Relaxed structures from a DFT study of C on O's site next to Sn on Hf's site in HfO2 (P21/c); at a 3-fold site of O

They can include metastable forms, forms that only their symmetry keeps from distorting, and reference structures, such as a clean host or a free molecule. Many lattices were held, and may come from another functional. Learned potentials proposed many of the starting structures, and made any amorphous part.

A supercell with the defect (1 C, 31 Hf, 63 O and 1 Sn atoms, charge +4), relaxed in r2SCAN:
96
Lattice="1.7293 0 -10.4475 9.3624 0 5.2101 -5.1136 -10.3633 0.0068" pbc="T T T"
O -1.509 -8.622 -9.376
Sn 3.256 -1.093 -8.919
O -0.794 -6.126 -8.573
C -2.149 -8.899 -8.319
O 1.016 -9.041 -7.943
O 1.023 -3.865 -7.928
O 1.579 -6.502 -7.734
O 1.579 -1.418 -7.719
O -1.545 -9.14 -7.193
O 3.367 -4.282 -7.014
Hf 5.096 -5.349 -6.767
Hf -0.014 -5.386 -6.732
Hf 5.232 -0.183 -6.644
Hf 2.211 -7.967 -6.302
Hf 7.316 -2.828 -6.331
Hf 2.169 -2.85 -6.23
O 3.891 -6.845 -6.071
O 3.872 -1.575 -6.085
O -1.226 -6.79 -5.885
O 5.624 -8.95 -5.572
O 5.717 -3.878 -5.367
O 0.651 -9.096 -5.295
O 0.617 -3.939 -5.293
O 1.133 -6.451 -5.1
O 6.241 -6.392 -5.15
O 1.098 -1.27 -5.097
O 6.267 -1.236 -5.14
O 8.031 -3.487 -4.45
O -2.11 -8.704 -4.44
O 2.992 -8.645 -4.419
O 2.951 -3.442 -4.394
Hf 4.673 -7.517 -4.268
Hf 9.704 -2.409 -4.172
Hf -0.404 -7.554 -4.082
Hf -0.479 -2.386 -4.098
Hf 4.679 -2.371 -4.14
Hf -3.34 -10.168 -3.709
Hf 1.808 -10.14 -3.664
Hf 1.751 -4.972 -3.689
Hf 6.872 -4.984 -3.702
O 3.483 -6.028 -3.454
O 3.472 -0.906 -3.375
O 8.644 -0.863 -3.402
O -1.658 -6.15 -3.305
O 5.922 -8.919 -2.994
O 0.23 -9.044 -2.69
O 0.16 -3.872 -2.706
O 5.314 -3.84 -2.746
O 0.697 -6.516 -2.477
O 5.765 -6.517 -2.497
O 0.664 -1.344 -2.512
O 5.82 -1.334 -2.533
O -2.634 -9.493 -1.766
O 2.577 -9.489 -1.8
O 2.499 -4.291 -1.765
O 7.638 -4.309 -1.834
Hf 4.191 -5.409 -1.586
Hf -0.896 -5.454 -1.464
Hf 9.334 -0.306 -1.505
Hf 4.216 -0.206 -1.536
Hf 1.27 -2.808 -1.166
Hf 1.342 -8.004 -1.089
Hf 6.477 -2.819 -1.149
Hf 6.411 -7.788 -0.9
O 3.062 -6.921 -0.832
O 8.18 -1.744 -0.811
O -2.106 -6.958 -0.687
O 2.99 -1.657 -0.681
O 4.919 -9.097 -0.249
O 4.886 -3.943 -0.156
O -0.273 -9.112 -0.089
O -0.187 -3.944 -0.093
O 0.261 -6.442 0.135
O 5.343 -6.406 0.139
O 0.186 -1.304 0.052
O 5.397 -1.27 0.062
O 2.039 -8.616 0.818
O 7.161 -3.471 0.798
O 1.988 -3.181 0.992
Hf 4.013 -2.533 0.966
Hf -1.23 -7.513 1.122
Hf 3.739 -7.535 1.075
Hf 0.892 -10.141 1.504
Hf 6.083 -5 1.566
Hf 0.878 -4.941 1.56
O 2.637 -5.949 1.744
O 7.699 -0.869 1.784
O 4.453 -9.053 2.373
O 4.498 -3.882 2.48
O 4.766 -1.346 2.637
O 4.892 -6.541 2.7
O 1.563 -9.528 3.409
O 6.769 -4.344 3.447
Hf 8.448 -0.167 3.675
Hf 5.496 -7.984 4.043
O 7.269 -1.718 4.397

A supercell with the defect (1 C, 31 Hf, 63 O and 1 Sn atoms, charge +4), relaxed in HSE06:
96
Lattice="1.7293 0 -10.4475 9.3624 0 5.2101 -5.1136 -10.3633 0.0068" pbc="T T T"
O -1.49 -8.639 -9.389
Sn 3.239 -1.106 -8.913
O -0.802 -6.14 -8.554
C -2.128 -8.885 -8.33
O 1.03 -9.046 -7.95
O 1.03 -3.873 -7.934
O 1.569 -6.502 -7.728
O 1.566 -1.425 -7.711
O -1.527 -9.11 -7.207
O 3.372 -4.27 -7.026
Hf 5.091 -5.348 -6.767
Hf -0.021 -5.386 -6.732
Hf 5.227 -0.184 -6.643
Hf 2.215 -7.968 -6.302
Hf 7.319 -2.83 -6.333
Hf 2.173 -2.853 -6.226
O 3.88 -6.828 -6.051
O 3.863 -1.563 -6.072
O -1.241 -6.767 -5.863
O 5.632 -8.942 -5.587
O 5.726 -3.873 -5.377
O 0.662 -9.095 -5.304
O 0.627 -3.94 -5.298
O 1.122 -6.456 -5.093
O 6.23 -6.391 -5.145
O 1.083 -1.275 -5.087
O 6.254 -1.235 -5.139
O -2.101 -8.715 -4.459
O 8.042 -3.51 -4.475
O 3.006 -8.666 -4.44
O 2.961 -3.456 -4.407
Hf 4.671 -7.516 -4.275
Hf 9.694 -2.414 -4.172
Hf -0.41 -7.553 -4.082
Hf -0.487 -2.387 -4.093
Hf 4.675 -2.37 -4.141
Hf -3.334 -10.167 -3.711
Hf 1.813 -10.141 -3.666
Hf 1.753 -4.974 -3.689
Hf 6.877 -4.985 -3.701
O 3.471 -6.044 -3.439
O 3.461 -0.92 -3.36
O 8.625 -0.891 -3.378
O -1.669 -6.169 -3.284
O 5.952 -8.9 -3.008
O 5.325 -3.841 -2.756
O 0.242 -9.046 -2.698
O 0.172 -3.871 -2.711
O 0.685 -6.515 -2.471
O 5.755 -6.509 -2.489
O 0.651 -1.342 -2.502
O 5.809 -1.333 -2.529
O 7.652 -4.287 -1.856
O -2.624 -9.479 -1.785
O 2.59 -9.474 -1.821
O 2.506 -4.276 -1.779
Hf 4.184 -5.41 -1.59
Hf -0.899 -5.457 -1.462
Hf 9.321 -0.316 -1.495
Hf 4.211 -0.206 -1.537
Hf 1.273 -2.807 -1.165
Hf 6.477 -2.821 -1.151
Hf 1.348 -8.007 -1.092
Hf 6.413 -7.784 -0.899
O 3.052 -6.906 -0.815
O 8.16 -1.728 -0.785
O -2.112 -6.946 -0.672
O 2.981 -1.639 -0.662
O 4.932 -9.101 -0.263
O 4.888 -3.938 -0.164
O -0.26 -9.111 -0.097
O -0.176 -3.946 -0.099
O 0.251 -6.444 0.143
O 5.337 -6.413 0.146
O 0.177 -1.314 0.062
O 5.388 -1.274 0.066
O 2.055 -8.639 0.795
O 7.171 -3.492 0.778
O 1.989 -3.183 0.985
Hf 4.012 -2.536 0.962
Hf -1.231 -7.512 1.123
Hf 3.734 -7.532 1.076
Hf 0.895 -10.139 1.502
Hf 6.091 -5.003 1.566
Hf 0.877 -4.941 1.564
O 2.624 -5.966 1.763
O 7.684 -0.89 1.807
O 4.464 -9.051 2.363
O 4.511 -3.886 2.471
O 4.748 -1.347 2.639
O 4.882 -6.54 2.708
O 1.579 -9.505 3.386
O 6.783 -4.326 3.427
Hf 8.441 -0.167 3.675
Hf 5.5 -7.982 4.036
O 7.253 -1.697 4.421

A supercell with the defect (1 C, 31 Hf, 63 O and 1 Sn atoms, charge +4), relaxed in PBEsol:
96
Lattice="1.7293 0 -10.4475 9.3624 0 5.2101 -5.1136 -10.3633 0.0068" pbc="T T T"
O -1.496 -8.624 -9.386
Sn 3.262 -1.089 -8.919
O -0.794 -6.126 -8.573
C -2.138 -8.901 -8.321
O 1.018 -9.041 -7.94
O 1.025 -3.864 -7.925
O 1.58 -6.502 -7.734
O 1.567 -1.418 -7.718
O -1.533 -9.143 -7.189
O 3.372 -4.282 -7.016
Hf 5.1 -5.355 -6.767
Hf -0.011 -5.392 -6.732
Hf 5.238 -0.187 -6.641
Hf 2.209 -7.972 -6.301
Hf 7.316 -2.834 -6.33
Hf 2.168 -2.854 -6.235
O 3.887 -6.844 -6.07
O 3.871 -1.576 -6.091
O -1.228 -6.792 -5.886
O 5.622 -8.951 -5.57
O 5.72 -3.881 -5.363
O 0.654 -9.097 -5.29
O 0.617 -3.94 -5.292
O 6.243 -6.393 -5.155
O 1.131 -6.45 -5.101
O 1.097 -1.272 -5.097
O 6.268 -1.237 -5.138
O 8.035 -3.491 -4.453
O -2.107 -8.703 -4.442
O 2.994 -8.646 -4.421
O 2.955 -3.443 -4.398
Hf 4.675 -7.513 -4.269
Hf 9.706 -2.405 -4.169
Hf -0.402 -7.549 -4.082
Hf -0.475 -2.381 -4.095
Hf 4.681 -2.367 -4.141
Hf -3.342 -10.163 -3.711
Hf 1.805 -10.135 -3.663
Hf 1.749 -4.965 -3.69
Hf 6.869 -4.98 -3.702
O 3.479 -6.029 -3.454
O 3.468 -0.908 -3.374
O 8.635 -0.867 -3.398
O -1.658 -6.149 -3.306
O 5.928 -8.906 -2.991
O 0.229 -9.042 -2.688
O 0.16 -3.871 -2.704
O 5.315 -3.838 -2.745
O 0.697 -6.516 -2.477
O 5.765 -6.515 -2.503
O 0.663 -1.344 -2.512
O 5.816 -1.334 -2.532
O -2.631 -9.492 -1.772
O 2.577 -9.488 -1.8
O 2.504 -4.285 -1.77
O 7.642 -4.309 -1.836
Hf 4.191 -5.415 -1.588
Hf -0.894 -5.46 -1.463
Hf 9.331 -0.313 -1.502
Hf 4.217 -0.209 -1.536
Hf 1.267 -2.811 -1.162
Hf 6.474 -2.824 -1.15
Hf 1.339 -8.008 -1.089
Hf 6.409 -7.794 -0.903
O 3.06 -6.922 -0.831
O 8.175 -1.745 -0.805
O -2.105 -6.958 -0.687
O 2.982 -1.647 -0.668
O 4.918 -9.101 -0.243
O 4.889 -3.946 -0.155
O -0.271 -9.113 -0.088
O -0.186 -3.946 -0.091
O 0.179 -1.306 0.049
O 0.264 -6.442 0.135
O 5.342 -6.406 0.135
O 5.395 -1.269 0.06
O 2.041 -8.617 0.818
O 7.161 -3.468 0.796
O 1.993 -3.187 0.987
Hf 4.017 -2.534 0.966
Hf -1.226 -7.51 1.123
Hf 3.742 -7.532 1.075
Hf 0.89 -10.137 1.504
Hf 6.083 -4.995 1.564
Hf 0.877 -4.938 1.562
O 2.635 -5.953 1.748
O 7.697 -0.868 1.786
O 4.452 -9.052 2.377
O 4.499 -3.884 2.483
O 4.762 -1.348 2.634
O 4.894 -6.544 2.696
O 1.564 -9.53 3.409
O 6.772 -4.345 3.445
Hf 8.449 -0.171 3.675
Hf 5.493 -7.989 4.042
O 7.265 -1.716 4.401

A supercell with the defect (1 C, 31 Hf, 63 O and 1 Sn atoms, charge +4), relaxed in RPBE:
96
Lattice="1.7293 0 -10.4475 9.3624 0 5.2101 -5.1136 -10.3633 0.0068" pbc="T T T"
O -1.534 -8.63 -9.35
Sn 3.296 -1.067 -8.932
O -0.779 -6.102 -8.606
C -2.183 -8.932 -8.295
O 0.99 -9.039 -7.94
O 1.011 -3.855 -7.921
O 1.593 -6.507 -7.743
O 1.598 -1.406 -7.732
O -1.582 -9.197 -7.161
O 3.352 -4.311 -6.987
Hf 5.102 -5.353 -6.768
Hf -0.008 -5.388 -6.734
Hf 5.241 -0.19 -6.649
Hf 2.206 -7.969 -6.302
Hf 7.318 -2.826 -6.327
Hf 2.166 -2.845 -6.24
O 3.909 -6.878 -6.106
O 3.885 -1.595 -6.115
O -1.2 -6.834 -5.923
O 5.613 -8.965 -5.55
O 5.706 -3.885 -5.358
O 0.636 -9.102 -5.285
O 0.601 -3.938 -5.288
O 6.256 -6.394 -5.159
O 1.147 -6.443 -5.109
O 1.118 -1.257 -5.111
O 6.288 -1.237 -5.145
O -2.125 -8.677 -4.405
O 2.965 -8.606 -4.383
O 2.932 -3.413 -4.371
O 8.01 -3.444 -4.407
Hf 4.675 -7.52 -4.264
Hf 9.719 -2.399 -4.17
Hf -0.396 -7.553 -4.082
Hf -0.471 -2.379 -4.104
Hf 4.682 -2.37 -4.143
Hf -3.347 -10.165 -3.705
Hf 1.806 -10.139 -3.663
Hf 1.748 -4.965 -3.691
Hf 6.868 -4.981 -3.704
O 3.503 -5.994 -3.487
O 3.486 -0.882 -3.399
O 8.679 -0.807 -3.446
O -1.636 -6.116 -3.338
O 5.875 -8.956 -2.97
O 0.216 -9.039 -2.681
O 0.141 -3.869 -2.699
O 5.301 -3.835 -2.738
O 0.714 -6.517 -2.482
O 5.776 -6.533 -2.511
O 0.678 -1.346 -2.523
O 5.834 -1.336 -2.541
O 2.558 -9.516 -1.767
O 7.612 -4.351 -1.797
O -2.652 -9.517 -1.738
O 2.486 -4.308 -1.74
Hf 4.196 -5.407 -1.591
Hf -0.894 -5.453 -1.464
Hf 9.353 -0.291 -1.519
Hf 4.218 -0.204 -1.538
Hf 1.265 -2.808 -1.162
Hf 6.481 -2.814 -1.151
Hf 1.339 -8.003 -1.087
Hf 6.407 -7.788 -0.892
O 3.082 -6.951 -0.863
O 8.215 -1.773 -0.856
O -2.096 -6.984 -0.711
O 2.992 -1.664 -0.689
O 4.901 -9.091 -0.229
O 4.884 -3.948 -0.154
O -0.288 -9.117 -0.083
O -0.199 -3.941 -0.084
O 0.199 -1.281 0.044
O 0.272 -6.438 0.127
O 5.352 -6.39 0.132
O 5.409 -1.263 0.051
O 7.139 -3.425 0.833
O 2.009 -8.574 0.86
O 1.991 -3.18 1.009
Hf 4.017 -2.532 0.968
Hf -1.23 -7.516 1.116
Hf 3.741 -7.534 1.073
Hf 0.888 -10.142 1.504
Hf 6.08 -4.991 1.568
Hf 0.882 -4.941 1.559
O 2.662 -5.914 1.709
O 7.726 -0.825 1.742
O 4.433 -9.05 2.388
O 4.486 -3.876 2.492
O 4.785 -1.348 2.628
O 4.908 -6.546 2.688
O 1.527 -9.575 3.45
O 6.744 -4.38 3.486
Hf 8.449 -0.165 3.673
Hf 5.487 -7.99 4.046
O 7.301 -1.758 4.359
